Relaxed structures from a DFT study of the B20 CoSi(001) / 2.6 O atoms per nm² / B20 CoSi(001) junction

They can include metastable forms and reference structures, such as a clean host or a free molecule. Learned potentials proposed many of the starting structures, and made any amorphous part.

The stack (Co79O2Si79), relaxed in r2SCAN under constraints:
160
Lattice="8.7648 0 0 0 8.7648 0 0 0 34" pbc="T T F"
Si 0.047 0.868 6.547
Si 4.429 0.868 6.547
Co 0.915 3.106 6.5
Co 5.297 3.106 6.5
Si 0.047 5.25 6.547
Si 4.429 5.25 6.547
Co 0.915 7.488 6.5
Co 5.297 7.488 6.5
Co 2.191 0.915 7.415
Co 6.574 0.915 7.415
Si 3.059 3.059 7.368
Si 7.441 3.059 7.368
Co 2.191 5.297 7.415
Co 6.574 5.297 7.415
Si 3.059 7.441 7.368
Si 7.441 7.441 7.368
Co 0 0 8.691
Co 4.382 0 8.691
Si 0.868 2.238 8.738
Si 5.25 2.238 8.738
Co 0 4.382 8.691
Co 4.382 4.382 8.691
Si 0.868 6.621 8.738
Si 5.25 6.621 8.738
Si 2.238 0.047 9.559
Si 6.621 0.047 9.559
Co 3.106 2.191 9.606
Co 7.488 2.191 9.606
Si 2.238 4.429 9.559
Si 6.621 4.429 9.559
Co 3.106 6.574 9.606
Co 7.488 6.574 9.606
Si 0.054 0.86 10.94
Si 4.43 0.859 10.936
Co 0.927 3.092 10.863
Co 5.29 3.107 10.889
Si 4.422 5.248 10.944
Si 0.055 5.257 10.907
Co 0.922 7.477 10.899
Co 5.302 7.483 10.894
Si 3.07 3.046 11.741
Si 7.433 3.044 11.739
Co 2.189 0.905 11.79
Co 6.58 0.913 11.801
Co 2.185 5.303 11.785
Co 6.563 5.307 11.795
Si 3.043 7.428 11.779
Si 7.455 7.433 11.767
Co 8.742 4.366 12.959
Si 5.268 2.251 13.119
Co 4.347 4.386 13.109
Si 5.245 6.614 13.146
Co 4.391 8.742 13.066
Co 0.016 8.753 13.082
Si 0.889 2.275 13.154
Si 0.852 6.537 13.262
Si 2.233 0.044 13.949
Si 6.64 0.044 13.939
Co 3.145 2.107 13.936
Si 2.136 4.318 13.856
Si 6.651 4.459 13.94
Co 7.522 2.179 14.019
Co 3.098 6.553 14.044
Co 7.474 6.588 13.976
Si 0.095 0.901 15.335
Si 4.459 0.881 15.322
Co 5.297 3.139 15.276
Co 5.335 7.529 15.286
Co 0.939 7.557 15.302
Si 4.47 5.311 15.366
O 1.874 4.016 15.493
O 8.25 4.457 15.971
Si 3.109 3.011 16.125
Si 7.433 3.029 16.127
Si 7.524 7.457 16.127
Co 6.593 0.932 16.206
Co 2.19 0.971 16.238
Co 6.569 5.394 16.215
Si 3.109 7.542 16.158
Co 2.312 5.53 16.465
Co 0.033 0.068 17.526
Co 4.427 0.074 17.504
Si 5.299 2.3 17.548
Co 4.402 4.41 17.514
Si 0.859 6.704 17.567
Si 5.299 6.691 17.558
Si 0.924 2.261 17.661
Co 0.135 4.435 17.725
Si 2.29 0.099 18.395
Si 6.664 0.113 18.369
Co 3.141 2.26 18.425
Co 7.514 2.291 18.393
Si 6.639 4.507 18.412
Si 2.318 4.511 18.475
Co 7.511 6.634 18.452
Co 3.217 6.667 18.482
Co 5.332 3.167 19.716
Co 0.952 7.572 19.726
Co 5.351 7.576 19.718
Si 0.073 0.937 19.767
Si 4.468 0.94 19.76
Co 0.958 3.156 19.772
Si 0.103 5.345 19.814
Si 4.482 5.318 19.784
Co 2.232 0.99 20.639
Co 6.618 0.994 20.624
Si 3.113 3.123 20.601
Si 7.482 3.134 20.591
Si 3.099 7.524 20.605
Si 7.482 7.517 20.595
Co 2.25 5.372 20.67
Co 6.612 5.37 20.653
Co 0.041 0.075 21.923
Co 4.43 0.078 21.919
Co 0.04 4.457 21.934
Co 4.43 4.451 21.927
Si 0.908 2.306 21.978
Si 5.296 2.308 21.966
Si 0.912 6.699 21.971
Si 5.294 6.698 21.969
Si 2.282 0.125 22.788
Si 6.662 0.126 22.784
Co 3.151 2.265 22.833
Co 7.526 2.266 22.833
Si 2.286 4.503 22.797
Si 6.665 4.505 22.794
Co 3.152 6.656 22.834
Co 7.529 6.653 22.831
Co 0.959 3.177 24.115
Co 5.342 3.177 24.115
Co 0.959 7.56 24.115
Co 5.342 7.56 24.115
Si 0.092 0.939 24.162
Si 4.474 0.939 24.162
Si 0.092 5.322 24.162
Si 4.474 5.322 24.162
Co 2.236 0.986 25.03
Co 6.618 0.986 25.03
Si 3.104 3.13 24.982
Si 7.486 3.13 24.982
Co 2.236 5.369 25.03
Co 6.618 5.369 25.03
Si 3.104 7.513 24.982
Si 7.486 7.513 24.982
Co 0.045 0.072 26.306
Co 4.427 0.072 26.306
Co 0.045 4.454 26.306
Co 4.427 4.454 26.306
Si 0.912 2.31 26.353
Si 5.295 2.31 26.353
Si 0.912 6.692 26.353
Si 5.295 6.692 26.353
Si 2.283 0.119 27.174
Si 6.665 0.119 27.174
Co 3.151 2.263 27.221
Co 7.533 2.263 27.221
Si 2.283 4.501 27.174
Si 6.665 4.501 27.174
Co 3.151 6.645 27.221
Co 7.533 6.645 27.221

The stack (Co79O2Si79), relaxed in r2SCAN under constraints:
160
Lattice="8.7648 0 0 0 8.7648 0 0 0 34" pbc="T T F"
Si 0.047 0.868 6.547
Si 4.429 0.868 6.547
Co 0.915 3.106 6.5
Co 5.297 3.106 6.5
Si 0.047 5.25 6.547
Si 4.429 5.25 6.547
Co 0.915 7.488 6.5
Co 5.297 7.488 6.5
Co 2.191 0.915 7.415
Co 6.574 0.915 7.415
Si 3.059 3.059 7.368
Si 7.441 3.059 7.368
Co 2.191 5.297 7.415
Co 6.574 5.297 7.415
Si 3.059 7.441 7.368
Si 7.441 7.441 7.368
Co 0 0 8.691
Co 4.382 0 8.691
Si 0.868 2.238 8.738
Si 5.25 2.238 8.738
Co 0 4.382 8.691
Co 4.382 4.382 8.691
Si 0.868 6.621 8.738
Si 5.25 6.621 8.738
Si 2.238 0.047 9.559
Si 6.621 0.047 9.559
Co 3.106 2.191 9.606
Co 7.488 2.191 9.606
Si 2.238 4.429 9.559
Si 6.621 4.429 9.559
Co 3.106 6.574 9.606
Co 7.488 6.574 9.606
Si 0.049 0.861 10.941
Si 4.43 0.859 10.936
Co 0.925 3.092 10.865
Co 5.293 3.109 10.886
Si 0.048 5.252 10.911
Si 4.433 5.251 10.945
Co 0.918 7.478 10.896
Co 5.305 7.481 10.896
Si 3.076 3.047 11.733
Co 2.179 0.908 11.791
Co 6.575 0.909 11.8
Si 7.429 3.046 11.751
Co 2.187 5.307 11.769
Co 6.574 5.302 11.821
Si 3.044 7.436 11.771
Si 7.45 7.424 11.768
Co 8.757 4.36 12.973
Si 5.268 2.264 13.117
Co 4.362 4.395 13.102
Co 4.393 8.745 13.065
Co 8.756 8.739 13.082
Si 0.881 2.268 13.181
Si 0.857 6.537 13.239
Si 5.256 6.613 13.151
Si 2.163 4.317 13.801
Si 2.221 0.047 13.944
Co 3.129 2.107 13.919
Si 6.622 0.057 13.95
Co 7.493 2.192 14.007
Si 6.722 4.457 14.032
Co 3.105 6.589 14.024
Co 7.493 6.576 14.017
Si 0.034 0.844 15.308
Si 4.441 0.892 15.317
Co 5.228 3.152 15.27
Co 0.912 7.541 15.278
Co 5.329 7.534 15.289
O 1.981 4.134 15.445
Si 4.449 5.329 15.356
Si 3.083 3.007 16.097
Si 7.495 7.422 16.146
Si 3.093 7.582 16.138
Co 2.169 0.939 16.21
Co 6.56 1.007 16.213
Si 7.308 3.158 16.177
Co 6.514 5.371 16.251
O 0.194 3.289 16.428
Co 2.287 5.616 16.457
Co 4.36 0.11 17.517
Co 8.713 0.106 17.511
Co 4.322 4.451 17.521
Si 0.791 2.232 17.63
Si 5.212 2.317 17.569
Si 5.217 6.716 17.558
Si 0.801 6.755 17.562
Co 8.675 4.668 17.684
Si 2.212 0.129 18.389
Si 6.576 0.143 18.374
Co 2.991 2.33 18.358
Si 6.539 4.532 18.402
Co 7.38 2.276 18.518
Si 2.195 4.585 18.456
Co 3.138 6.711 18.49
Co 7.416 6.678 18.466
Co 0.85 3.207 19.721
Co 5.215 3.206 19.719
Co 0.853 7.622 19.73
Co 5.247 7.619 19.717
Si 4.356 0.99 19.753
Si 8.735 0.972 19.794
Si 4.378 5.354 19.789
Si 8.758 5.39 19.826
Co 2.137 1.033 20.629
Si 2.995 3.169 20.581
Si 7.37 3.174 20.608
Si 2.997 7.567 20.607
Si 7.374 7.557 20.607
Co 6.49 1.016 20.663
Co 2.139 5.415 20.666
Co 6.503 5.411 20.662
Co 4.318 0.117 21.925
Co 8.706 0.113 21.935
Co 4.32 4.49 21.928
Co 8.7 4.494 21.936
Si 0.805 2.351 21.967
Si 5.183 2.351 21.971
Si 0.808 6.739 21.974
Si 5.186 6.739 21.972
Si 2.176 0.167 22.79
Si 6.557 0.162 22.796
Co 3.039 2.308 22.832
Co 7.425 2.307 22.836
Si 2.179 4.542 22.797
Si 6.556 4.544 22.798
Co 3.044 6.694 22.835
Co 7.425 6.691 22.836
Co 0.852 3.216 24.118
Co 5.235 3.216 24.118
Co 0.852 7.598 24.118
Co 5.235 7.598 24.118
Si 4.367 0.978 24.165
Si 8.749 0.978 24.165
Si 4.367 5.36 24.165
Si 8.749 5.36 24.165
Co 2.129 1.025 25.033
Co 6.511 1.025 25.033
Si 2.996 3.169 24.986
Si 7.379 3.169 24.986
Co 2.129 5.407 25.033
Co 6.511 5.407 25.033
Si 2.996 7.551 24.986
Si 7.379 7.551 24.986
Co 4.32 0.11 26.309
Co 8.702 0.11 26.309
Co 4.32 4.492 26.309
Co 8.702 4.492 26.309
Si 0.805 2.348 26.356
Si 5.187 2.348 26.356
Si 0.805 6.731 26.356
Si 5.187 6.731 26.356
Si 2.176 0.157 27.177
Si 6.558 0.157 27.177
Co 3.043 2.301 27.224
Co 7.426 2.301 27.224
Si 2.176 4.539 27.177
Si 6.558 4.539 27.177
Co 3.043 6.684 27.224
Co 7.426 6.684 27.224

The stack (Co79O2Si79), relaxed in r2SCAN under constraints:
160
Lattice="8.7648 0 0 0 8.7648 0 0 0 34" pbc="T T F"
Si 0.047 0.868 6.547
Si 4.429 0.868 6.547
Co 0.915 3.106 6.5
Co 5.297 3.106 6.5
Si 0.047 5.25 6.547
Si 4.429 5.25 6.547
Co 0.915 7.488 6.5
Co 5.297 7.488 6.5
Co 2.191 0.915 7.415
Co 6.574 0.915 7.415
Si 3.059 3.059 7.368
Si 7.441 3.059 7.368
Co 2.191 5.297 7.415
Co 6.574 5.297 7.415
Si 3.059 7.441 7.368
Si 7.441 7.441 7.368
Co 0 0 8.691
Co 4.382 0 8.691
Si 0.868 2.238 8.738
Si 5.25 2.238 8.738
Co 0 4.382 8.691
Co 4.382 4.382 8.691
Si 0.868 6.621 8.738
Si 5.25 6.621 8.738
Si 2.238 0.047 9.559
Si 6.621 0.047 9.559
Co 3.106 2.191 9.606
Co 7.488 2.191 9.606
Si 2.238 4.429 9.559
Si 6.621 4.429 9.559
Co 3.106 6.574 9.606
Co 7.488 6.574 9.606
Co 0.923 3.1 10.846
Si 0.046 0.851 10.942
Si 4.432 0.854 10.948
Co 5.278 3.106 10.889
Si 0.056 5.27 10.896
Co 0.915 7.481 10.913
Co 5.309 7.487 10.906
Si 4.421 5.252 10.953
Si 3.07 3.049 11.736
Si 7.408 3.072 11.713
Co 2.206 0.883 11.778
Co 6.579 0.909 11.83
Co 2.188 5.307 11.782
Co 6.555 5.318 11.812
Si 3.047 7.427 11.788
Si 7.46 7.432 11.792
Co 8.738 4.384 12.926
Si 0.895 2.274 13.029
Co 0.013 0.02 13.135
Si 5.239 2.256 13.131
Co 4.328 4.384 13.128
Co 4.384 8.736 13.099
Si 5.241 6.603 13.169
Si 0.854 6.543 13.262
Co 7.468 2.216 13.89
Si 2.106 4.315 13.865
Si 6.639 0.036 13.989
Si 2.215 0.06 13.985
Co 3.108 2.116 13.95
Si 6.666 4.462 14.001
Co 7.494 6.562 14.026
Co 3.088 6.553 14.06
Co 5.279 3.121 15.303
Co 0.926 7.539 15.317
Co 5.329 7.491 15.313
Si 0.029 0.863 15.427
Si 4.425 0.866 15.355
O 8.638 2.6 15.357
Si 4.457 5.287 15.384
O 1.807 4.035 15.508
Si 3.045 3.001 16.136
Si 7.498 7.389 16.169
Si 3.088 7.521 16.181
Co 2.201 0.929 16.304
Co 6.525 0.899 16.25
Si 7.35 3.141 16.336
Co 6.562 5.306 16.261
Co 2.277 5.526 16.474
Co 8.757 0.043 17.547
Co 4.352 4.375 17.528
Co 4.384 0.023 17.557
Si 5.236 2.245 17.587
Si 5.262 6.645 17.579
Si 0.802 6.65 17.581
Si 0.885 2.242 17.74
Co 0.005 4.418 17.712
Si 2.25 0.056 18.434
Si 6.617 0.071 18.401
Si 6.606 4.482 18.444
Co 3.093 2.234 18.465
Co 7.47 2.224 18.476
Si 2.238 4.485 18.477
Co 3.175 6.621 18.511
Co 7.469 6.605 18.48
Co 5.287 3.137 19.741
Co 5.298 7.535 19.747
Si 0.031 0.895 19.816
Si 4.419 0.902 19.797
Co 0.911 3.133 19.822
Si 0.042 5.299 19.836
Si 4.428 5.276 19.813
Co 0.901 7.53 19.75
Si 3.062 3.094 20.632
Si 7.429 3.098 20.634
Si 3.05 7.486 20.633
Si 7.432 7.484 20.626
Co 2.188 0.95 20.675
Co 6.562 0.953 20.667
Co 2.19 5.338 20.691
Co 6.562 5.337 20.685
Co 4.378 0.043 21.956
Co 8.757 0.039 21.961
Si 0.86 2.273 22.013
Si 5.244 2.277 21.999
Co 4.378 4.42 21.96
Co 8.752 4.427 21.971
Si 0.86 6.664 22.001
Si 5.243 6.665 22.001
Si 2.233 0.092 22.823
Si 6.612 0.092 22.82
Si 2.233 4.473 22.827
Si 6.612 4.475 22.828
Co 3.1 2.235 22.867
Co 7.475 2.236 22.868
Co 3.1 6.622 22.866
Co 7.478 6.621 22.865
Co 0.909 3.148 24.15
Co 5.291 3.148 24.15
Co 0.909 7.53 24.15
Co 5.291 7.53 24.15
Si 0.041 0.91 24.197
Si 4.424 0.91 24.197
Si 0.041 5.292 24.197
Si 4.424 5.292 24.197
Si 3.053 3.101 25.017
Si 7.435 3.101 25.017
Si 3.053 7.483 25.017
Si 7.435 7.483 25.017
Co 2.185 0.957 25.064
Co 6.568 0.957 25.064
Co 2.185 5.339 25.064
Co 6.568 5.339 25.064
Co 4.376 0.042 26.341
Co 8.759 0.042 26.341
Co 4.376 4.424 26.341
Co 8.759 4.424 26.341
Si 0.862 2.28 26.388
Si 5.244 2.28 26.388
Si 0.862 6.663 26.388
Si 5.244 6.663 26.388
Si 2.232 0.089 27.208
Si 6.615 0.089 27.208
Si 2.232 4.472 27.208
Si 6.615 4.472 27.208
Co 3.1 2.233 27.256
Co 7.482 2.233 27.256
Co 3.1 6.616 27.256
Co 7.482 6.616 27.256

The stack (Co78O2Si78), relaxed in r2SCAN under constraints:
158
Lattice="8.7648 0 0 0 8.7648 0 0 0 34" pbc="T T F"
Si 0.047 0.868 6.547
Si 4.429 0.868 6.547
Co 0.915 3.106 6.5
Co 5.297 3.106 6.5
Si 0.047 5.25 6.547
Si 4.429 5.25 6.547
Co 0.915 7.488 6.5
Co 5.297 7.488 6.5
Co 2.191 0.915 7.415
Co 6.574 0.915 7.415
Si 3.059 3.059 7.368
Si 7.441 3.059 7.368
Co 2.191 5.297 7.415
Co 6.574 5.297 7.415
Si 3.059 7.441 7.368
Si 7.441 7.441 7.368
Co 0 0 8.691
Co 4.382 0 8.691
Si 0.868 2.238 8.738
Si 5.25 2.238 8.738
Co 0 4.382 8.691
Co 4.382 4.382 8.691
Si 0.868 6.621 8.738
Si 5.25 6.621 8.738
Si 2.238 0.047 9.559
Si 6.621 0.047 9.559
Co 3.106 2.191 9.606
Co 7.488 2.191 9.606
Si 2.238 4.429 9.559
Si 6.621 4.429 9.559
Co 3.106 6.574 9.606
Co 7.488 6.574 9.606
Si 0.054 0.865 10.91
Si 4.427 0.856 10.937
Co 0.926 3.101 10.878
Co 5.289 3.106 10.891
Si 0.05 5.249 10.924
Si 4.429 5.248 10.949
Co 0.924 7.475 10.886
Co 5.29 7.475 10.893
Si 7.436 3.056 11.742
Si 7.427 7.426 11.748
Co 2.196 0.91 11.788
Co 6.56 0.922 11.799
Si 3.061 3.062 11.76
Co 2.2 5.302 11.792
Co 6.565 5.296 11.815
Si 3.05 7.429 11.774
Co 8.719 0.01 13.003
Co 8.743 4.372 13.026
Si 0.866 2.231 13.104
Si 5.254 2.247 13.129
Co 4.353 4.394 13.108
Si 0.83 6.574 13.137
Co 4.387 8.723 13.086
Si 5.235 6.6 13.181
Si 2.278 0.058 13.938
Si 2.163 4.428 13.945
Si 6.647 0.035 13.957
Co 3.131 2.177 13.977
Co 7.493 2.194 13.965
Si 6.676 4.457 13.992
Co 7.503 6.562 13.974
Co 3.047 6.489 14.128
Co 0.858 7.664 15.07
Co 0.946 3.058 15.221
Si 4.435 0.785 15.313
Si 0.025 0.904 15.307
Co 5.307 3.108 15.255
Co 5.455 7.464 15.306
Si 4.468 5.297 15.392
Si 3.094 3.028 16.107
Si 7.495 3.1 16.078
Co 6.587 0.935 16.191
Co 2.184 0.978 16.153
Co 6.619 5.27 16.188
Si 7.683 7.231 16.174
Si 2.198 6.585 16.264
O 1.571 5.368 17.21
Co 0.016 0.026 17.407
Co 4.448 8.686 17.407
Si 5.284 2.193 17.5
Si 0.886 2.258 17.475
Co 4.432 4.327 17.459
Co 8.715 4.313 17.476
Si 5.319 6.55 17.532
O 2.992 7.372 17.531
Si 2.123 8.709 18.231
Co 3.134 2.112 18.342
Si 6.663 4.409 18.342
Si 6.679 8.758 18.289
Co 7.53 2.164 18.385
Si 2.392 4.466 18.391
Co 7.485 6.53 18.418
Co 0.972 3.094 19.613
Co 5.319 3.079 19.627
Si 4.413 5.305 19.606
Co 5.336 7.458 19.64
Si 0.065 0.826 19.683
Si 4.442 0.796 19.661
Si 0.112 5.279 19.678
Co 0.924 7.503 19.77
Co 2.223 0.865 20.544
Si 3.101 2.996 20.502
Si 7.467 3.047 20.504
Co 2.257 5.273 20.535
Si 3.107 7.371 20.496
Si 7.476 7.417 20.524
Co 6.583 0.891 20.553
Co 6.573 5.277 20.573
Co 0.042 4.357 21.819
Co 4.398 4.352 21.817
Co 4.416 8.732 21.845
Co 0.015 0.003 21.862
Si 0.9 2.212 21.864
Si 5.274 2.214 21.871
Si 0.899 6.597 21.885
Si 5.276 6.588 21.891
Si 2.268 0.01 22.689
Si 6.644 0.026 22.701
Co 3.133 2.157 22.74
Co 7.515 2.171 22.739
Si 2.269 4.395 22.699
Si 6.651 4.4 22.695
Co 3.137 6.535 22.753
Co 7.518 6.546 22.753
Co 0.946 3.072 24.026
Co 5.328 3.072 24.026
Co 0.946 7.455 24.026
Co 5.328 7.455 24.026
Si 0.078 0.834 24.073
Si 4.461 0.834 24.073
Si 0.078 5.217 24.073
Si 4.461 5.217 24.073
Co 2.222 0.881 24.941
Co 6.605 0.881 24.941
Si 3.09 3.025 24.894
Si 7.472 3.025 24.894
Co 2.222 5.264 24.941
Co 6.605 5.264 24.941
Si 3.09 7.408 24.894
Si 7.472 7.408 24.894
Co 0.031 4.349 26.217
Co 4.413 4.349 26.217
Co 0.031 8.731 26.217
Co 4.413 8.731 26.217
Si 0.899 2.205 26.264
Si 5.281 2.205 26.264
Si 0.899 6.587 26.264
Si 5.281 6.587 26.264
Si 2.269 0.014 27.085
Si 6.652 0.014 27.085
Co 3.137 2.158 27.132
Co 7.519 2.158 27.132
Si 2.269 4.396 27.085
Si 6.652 4.396 27.085
Co 3.137 6.54 27.132
Co 7.519 6.54 27.132

The stack (Co79O2Si79), relaxed in r2SCAN under constraints:
160
Lattice="8.7648 0 0 0 8.7648 0 0 0 34" pbc="T T F"
Si 0.047 0.868 6.547
Si 4.429 0.868 6.547
Co 0.915 3.106 6.5
Co 5.297 3.106 6.5
Si 0.047 5.25 6.547
Si 4.429 5.25 6.547
Co 0.915 7.488 6.5
Co 5.297 7.488 6.5
Co 2.191 0.915 7.415
Co 6.574 0.915 7.415
Si 3.059 3.059 7.368
Si 7.441 3.059 7.368
Co 2.191 5.297 7.415
Co 6.574 5.297 7.415
Si 3.059 7.441 7.368
Si 7.441 7.441 7.368
Co 0 0 8.691
Co 4.382 0 8.691
Si 0.868 2.238 8.738
Si 5.25 2.238 8.738
Co 0 4.382 8.691
Co 4.382 4.382 8.691
Si 0.868 6.621 8.738
Si 5.25 6.621 8.738
Si 2.238 0.047 9.559
Si 6.621 0.047 9.559
Co 3.106 2.191 9.606
Co 7.488 2.191 9.606
Si 2.238 4.429 9.559
Si 6.621 4.429 9.559
Co 3.106 6.574 9.606
Co 7.488 6.574 9.606
Si 0.047 0.876 10.925
Si 4.438 0.867 10.935
Co 0.91 3.103 10.896
Co 5.294 3.109 10.912
Si 0.032 5.235 10.931
Si 4.434 5.246 10.947
Co 0.89 7.488 10.868
Co 5.303 7.482 10.886
Co 2.186 5.262 11.748
Si 3.048 7.471 11.697
Co 2.198 0.93 11.788
Co 6.562 0.925 11.816
Si 3.078 3.056 11.765
Si 7.443 3.057 11.771
Co 6.584 5.286 11.821
Si 7.43 7.438 11.755
Si 0.818 6.622 13.05
Co 8.703 0.025 13.052
Si 0.861 2.221 13.138
Co 0.006 4.378 13.108
Si 5.288 6.62 13.136
Co 4.411 8.745 13.088
Si 5.25 2.229 13.166
Co 4.405 4.408 13.162
Co 3 6.563 13.736
Si 2.272 0.05 13.913
Si 2.22 4.376 13.863
Si 6.632 0.045 13.993
Co 3.108 2.168 14.023
Co 7.492 2.197 14.03
Si 6.639 4.416 13.998
Co 7.533 6.528 14.047
Co 0.822 7.662 15.088
Co 5.315 3.047 15.332
Co 0.977 3.096 15.302
Co 5.389 7.5 15.322
Si 4.411 0.811 15.403
Si 0.031 0.921 15.39
Si 4.532 5.155 15.388
Si 0.075 5.167 15.483
O 3.62 6.602 15.529
O 1.292 6.141 16.114
Co 2.229 0.77 16.241
Si 3.051 3.004 16.216
Si 7.446 3 16.212
Si 7.487 7.431 16.242
Co 6.573 0.907 16.259
Co 6.626 5.272 16.271
Si 2.475 7.196 16.666
Co 0.022 0.039 17.519
Co 4.374 4.337 17.504
Si 0.919 2.187 17.571
Si 5.261 2.194 17.604
Co 8.74 4.203 17.565
Si 5.314 6.608 17.649
Co 4.414 8.729 17.583
Si 2.205 4.543 18.332
Si 6.669 0.015 18.405
Si 6.658 4.417 18.428
Si 2.245 0.019 18.464
Co 7.496 2.14 18.495
Co 3.117 2.154 18.456
Co 7.484 6.562 18.459
Co 3.241 6.552 18.593
Co 0.964 3.095 19.716
Co 5.329 3.086 19.729
Si 0.128 5.275 19.686
Si 0.088 0.831 19.774
Si 4.462 0.852 19.79
Si 4.496 5.207 19.815
Co 0.965 7.476 19.779
Co 5.357 7.505 19.784
Si 3.092 3.072 20.584
Si 7.491 3.061 20.594
Si 7.511 7.425 20.591
Co 2.227 0.923 20.671
Co 6.608 0.915 20.666
Co 2.23 5.294 20.666
Co 6.619 5.291 20.665
Si 3.093 7.448 20.657
Co 0.042 0.004 21.944
Co 0.05 4.387 21.906
Co 4.432 4.369 21.949
Co 4.431 0.006 21.955
Si 0.907 2.248 21.97
Si 5.292 2.235 21.982
Si 0.91 6.62 21.977
Si 5.3 6.617 21.989
Si 6.672 0.048 22.8
Si 2.282 0.056 22.807
Co 3.149 2.198 22.845
Co 7.536 2.199 22.843
Si 2.282 4.429 22.797
Si 6.679 4.428 22.798
Co 7.538 6.573 22.847
Co 3.152 6.573 22.855
Co 0.964 3.104 24.126
Co 5.346 3.104 24.126
Co 0.964 7.487 24.126
Co 5.346 7.487 24.126
Si 0.096 0.866 24.174
Si 4.478 0.866 24.174
Si 0.096 5.248 24.174
Si 4.478 5.248 24.174
Co 2.24 0.913 25.041
Co 6.623 0.913 25.041
Si 3.108 3.057 24.994
Si 7.49 3.057 24.994
Co 2.24 5.295 25.041
Co 6.623 5.295 25.041
Si 3.108 7.44 24.994
Si 7.49 7.44 24.994
Co 0.049 4.381 26.318
Co 4.431 4.381 26.318
Co 0.049 8.763 26.318
Co 4.431 8.763 26.318
Si 0.917 2.237 26.365
Si 5.299 2.237 26.365
Si 0.917 6.619 26.365
Si 5.299 6.619 26.365
Si 2.287 0.046 27.185
Si 6.67 0.046 27.185
Co 3.155 2.19 27.232
Co 7.537 2.19 27.232
Si 2.287 4.428 27.185
Si 6.67 4.428 27.185
Co 3.155 6.572 27.232
Co 7.537 6.572 27.232

The stack (Co79O2Si79), relaxed in r2SCAN under constraints:
160
Lattice="8.7648 0 0 0 8.7648 0 0 0 34" pbc="T T F"
Si 0.047 0.868 6.547
Si 4.429 0.868 6.547
Co 0.915 3.106 6.5
Co 5.297 3.106 6.5
Si 0.047 5.25 6.547
Si 4.429 5.25 6.547
Co 0.915 7.488 6.5
Co 5.297 7.488 6.5
Co 2.191 0.915 7.415
Co 6.574 0.915 7.415
Si 3.059 3.059 7.368
Si 7.441 3.059 7.368
Co 2.191 5.297 7.415
Co 6.574 5.297 7.415
Si 3.059 7.441 7.368
Si 7.441 7.441 7.368
Co 0 0 8.691
Co 4.382 0 8.691
Si 0.868 2.238 8.738
Si 5.25 2.238 8.738
Co 0 4.382 8.691
Co 4.382 4.382 8.691
Si 0.868 6.621 8.738
Si 5.25 6.621 8.738
Si 2.238 0.047 9.559
Si 6.621 0.047 9.559
Co 3.106 2.191 9.606
Co 7.488 2.191 9.606
Si 2.238 4.429 9.559
Si 6.621 4.429 9.559
Co 3.106 6.574 9.606
Co 7.488 6.574 9.606
Si 0.048 0.877 10.921
Si 4.429 0.863 10.936
Co 0.919 3.099 10.887
Co 5.298 3.094 10.896
Si 0.039 5.238 10.93
Si 4.433 5.242 10.934
Co 0.914 7.487 10.879
Co 5.291 7.489 10.882
Si 3.061 7.442 11.741
Si 7.423 7.43 11.745
Co 2.194 0.926 11.791
Co 6.561 0.919 11.821
Si 3.063 3.053 11.752
Si 7.438 3.052 11.769
Co 2.191 5.288 11.797
Co 6.565 5.281 11.794
Co 8.71 0.022 13.022
Co 8.745 4.366 13.05
Co 4.417 4.35 13.08
Si 0.824 6.631 13.07
Si 5.278 6.61 13.119
Co 4.381 8.754 13.094
Si 0.859 2.23 13.154
Si 5.247 2.217 13.162
Si 2.233 0.045 13.906
Si 2.284 4.43 13.905
Si 6.608 0.001 13.978
Co 3.061 2.215 14.03
Co 7.494 2.158 14.017
Si 6.657 4.41 14.005
Co 3.168 6.525 13.952
Co 7.464 6.569 13.966
O 0.992 4.708 14.992
Co 0.807 7.595 15.081
Si 4.419 0.796 15.348
Co 5.31 3.015 15.327
Si 4.481 5.158 15.34
Co 5.276 7.393 15.317
Si 8.747 0.822 15.404
Co 0.942 2.867 15.488
Si 2.961 7.395 16.009
Si 7.479 7.325 16.143
Co 2.194 0.764 16.245
Co 6.539 0.798 16.243
Si 3.087 2.865 16.249
Si 7.436 2.944 16.207
Co 6.617 5.181 16.234
Si 0.586 5.718 16.394
O 2.16 6.185 16.897
Co 4.352 4.218 17.493
Si 5.241 6.452 17.545
Co 4.33 8.566 17.486
Co 8.743 8.631 17.52
Si 0.847 2.006 17.642
Si 5.237 2.07 17.59
Co 8.732 4.081 17.657
Si 2.187 4.205 18.42
Si 6.593 4.27 18.411
Co 7.5 6.379 18.39
Si 2.187 8.592 18.395
Si 6.619 8.602 18.367
Co 3.101 1.968 18.474
Co 7.441 1.993 18.493
Co 3.147 6.322 18.52
Co 5.275 2.921 19.73
Si 0.077 5.107 19.733
Co 5.28 7.307 19.709
Si 0.022 0.644 19.773
Si 4.409 0.658 19.772
Co 0.889 2.876 19.774
Si 4.429 5.041 19.794
Co 0.913 7.316 19.788
Co 6.545 0.715 20.64
Si 3.042 2.864 20.604
Si 7.419 2.875 20.602
Co 6.56 5.119 20.649
Si 3.033 7.244 20.613
Si 7.444 7.242 20.554
Co 2.174 0.721 20.667
Co 2.175 5.09 20.664
Co 4.372 4.184 21.934
Co 8.745 4.197 21.916
Co 4.368 8.567 21.931
Co 8.739 8.572 21.936
Si 0.843 2.042 21.978
Si 5.234 2.039 21.971
Si 0.85 6.429 21.969
Si 5.239 6.431 21.966
Co 3.092 1.997 22.839
Co 7.465 2.001 22.837
Si 2.221 4.235 22.793
Si 6.609 4.24 22.789
Co 3.095 6.379 22.839
Co 7.472 6.383 22.835
Si 2.223 8.617 22.795
Si 6.605 8.617 22.786
Co 0.9 2.908 24.118
Co 5.282 2.908 24.118
Co 0.9 7.29 24.118
Co 5.282 7.29 24.118
Si 0.032 0.67 24.165
Si 4.415 0.67 24.165
Si 0.032 5.052 24.165
Si 4.415 5.052 24.165
Co 2.176 0.717 25.033
Co 6.559 0.717 25.033
Si 3.044 2.861 24.985
Si 7.426 2.861 24.985
Co 2.176 5.099 25.033
Co 6.559 5.099 25.033
Si 3.044 7.243 24.985
Si 7.426 7.243 24.985
Co 4.368 4.184 26.309
Co 8.75 4.184 26.309
Co 4.368 8.567 26.309
Co 8.75 8.567 26.309
Si 0.853 2.04 26.356
Si 5.235 2.04 26.356
Si 0.853 6.423 26.356
Si 5.235 6.423 26.356
Co 3.091 1.993 27.224
Co 7.473 1.993 27.224
Si 2.223 4.232 27.177
Si 6.606 4.232 27.177
Co 3.091 6.376 27.224
Co 7.473 6.376 27.224
Si 2.223 8.614 27.177
Si 6.606 8.614 27.177
